Relaxed surfaces of ThGeLaAs (P4/mmm)

Miller indices refer to the conventional cell with roughly a = 4.3 Å, c = 6.1 Å. A slab's termination, or an adsorbate's site, needn't be the most stable one. Unless it was free, the lattice is the bulk crystal's, which may come from another functional.

A (001) slab with N added as an adsorbate (As4Ge4La4NTh4), relaxed in RPBE with the first 8 atoms held:
17
Lattice="4.3683 4.3683 0 -4.3683 4.3683 0 0 0 24.883" pbc="T T F"
As 0 0 6.605
La -2.184 2.184 6.622
La 2.184 2.184 6.622
As 0 4.368 6.605
Th 0 0 9.651
Ge -2.184 2.184 9.651
Ge 2.184 2.184 9.651
Th 0 4.368 9.651
La -2.173 2.184 12.724
La 2.15 2.184 12.716
As -0.001 4.418 12.73
As -0.001 8.687 12.73
Ge 1.883 2.184 15.767
Th 0.026 4.588 15.773
Th 0.026 8.517 15.773
Ge -1.868 2.184 16.016
N 0.631 6.552 16.596
